Relaxed crystal structures

RbAuC2 (P4/mmm), relaxed in r2SCAN:
{"group": "P4/mmm", "cell": {"a": 4.491, "c": 5.191}, "sites": [["Rb", "1a", 0, 0, 0], ["Au", "1d", 0.5, 0.5, 0.5], ["C", "2h", 0.5, 0.5, 0.1194]]}

Rb2AgAuC4 (I4/mmm), relaxed in r2SCAN:
{"group": "I4/mmm", "cell": {"a": 6.354, "c": 10.487}, "sites": [["Au", "2a", 0, 0, 0], ["Ag", "2b", 0, 0, 0.5], ["Rb", "4d", 0, 0.5, 0.25], ["C", "4e", 0, 0, 0.1888], ["C", "4e", 0, 0, 0.307]]}

Rb3AuC4 (R-3m), relaxed in r2SCAN:
{"group": "R-3m", "cell": {"a": 5.382, "c": 26.236}, "sites": [["Au", "3a", 0, 0, 0], ["Rb", "3b", 0, 0, 0.5], ["Rb", "6c", 0, 0, 0.248], ["C", "6c", 0, 0, 0.0759], ["C", "6c", 0, 0, 0.1237]]}

RbBaAuC4 (R3m), relaxed in r2SCAN:
{"group": "R3m", "cell": {"a": 5.207, "c": 27.194}, "sites": [["Au", "3a", 0, 0, 0], ["Ba", "3a", 0, 0, 0.2193], ["Rb", "3a", 0, 0, 0.7594], ["C", "3a", 0, 0, 0.0728], ["C", "3a", 0, 0, 0.1186], ["C", "3a", 0, 0, 0.9272], ["C", "3a", 0, 0, 0.8811]]}

Rb2AuAlC6 (Pmm2), relaxed in r2SCAN:
{"group": "Pmm2", "cell": {"a": 4.739, "b": 10.084, "c": 4.519}, "sites": [["Al", "1a", 0, 0, 0.5], ["C", "2e", 0.37, 0, 0.6941], ["C", "2g", 0, 0.1805, 0.3235], ["C", "2g", 0, 0.303, 0.302], ["Au", "1b", 0, 0.5, 0.2918], ["Rb", "2h", 0.5, 0.2879, 0.8206]]}

Rb3AuC4 (I4/mmm), relaxed in r2SCAN:
{"group": "I4/mmm", "cell": {"a": 6.203, "c": 12.574}, "sites": [["Au", "2a", 0, 0, 0], ["Rb", "2b", 0, 0, 0.5], ["Rb", "4d", 0, 0.5, 0.25], ["C", "4e", 0, 0, 0.1583], ["C", "4e", 0, 0, 0.2577]]}
